Relaxed point defects in ZrB2Ni (Cmcm)

Each is one defect in a periodic cell, named by the atoms that it adds and removes. Nearby atoms may have rearranged, and its site needn't be the most stable one. Unless it was free, the lattice is the bulk crystal's, which may come from another functional.

One interstitial H atom (B28HNi14Zr14), relaxed in r2SCAN with the lattice free:
57
Lattice="-6.9586 -0.001 3.2994 5.2178 -7.2028 3.299 5.2199 7.2045 3.2992" pbc="T T T"
B 3.477 -4.883 2.461
Ni 1.741 -3.588 2.468
Zr -0.003 -1.408 2.47
Zr 3.477 -1.374 2.467
B -1.777 0.477 2.469
H 0.437 0.507 2.469
B 1.779 0.484 2.468
B 1.777 2.371 2.468
Ni 3.484 3.622 2.466
Zr 1.743 -5.815 4.115
Zr 5.215 -5.795 4.079
Ni 0.005 -3.606 4.119
Ni 3.484 -3.603 4.116
B -1.74 -2.303 4.119
B 1.744 -2.308 4.126
B 5.22 -2.302 4.117
B -5.193 -0.477 4.085
B -1.737 -0.46 4.115
B 5.22 -0.461 4.118
Zr -3.485 1.391 4.115
Zr 3.471 1.39 4.123
Ni -1.734 3.601 4.119
Ni 1.745 3.609 4.127
Ni 5.221 3.599 4.118
B 0.005 4.898 4.118
B 3.485 4.899 4.116
B 3.486 6.743 4.119
B 1.765 -0.477 4.152
Zr -0.006 1.407 4.156
B 0.001 -6.73 5.754
B 0.003 -4.882 5.757
B 3.48 -4.884 5.767
Ni -1.739 -3.578 5.762
Ni 1.745 -3.586 5.769
Ni 5.226 -3.595 5.767
Zr 0.003 -1.37 5.768
Zr 3.485 -1.375 5.769
Zr 6.961 -1.373 5.768
B -1.742 0.477 5.774
B 1.743 0.473 5.78
B 5.22 0.476 5.766
B 8.7 0.477 5.763
B -1.743 2.32 5.775
B 1.741 2.321 5.779
B 5.221 2.318 5.768
Ni 0.001 3.62 5.771
Ni 3.483 3.617 5.77
Zr -1.734 5.831 5.767
Zr 1.744 5.831 5.766
Ni 0.004 -3.594 7.407
B 1.745 -2.3 7.417
B 1.743 -0.462 7.421
B 5.223 -0.461 7.413
Zr 0 1.387 7.421
Zr 3.483 1.388 7.414
Ni 1.742 3.6 7.417
B 0.005 4.897 7.413
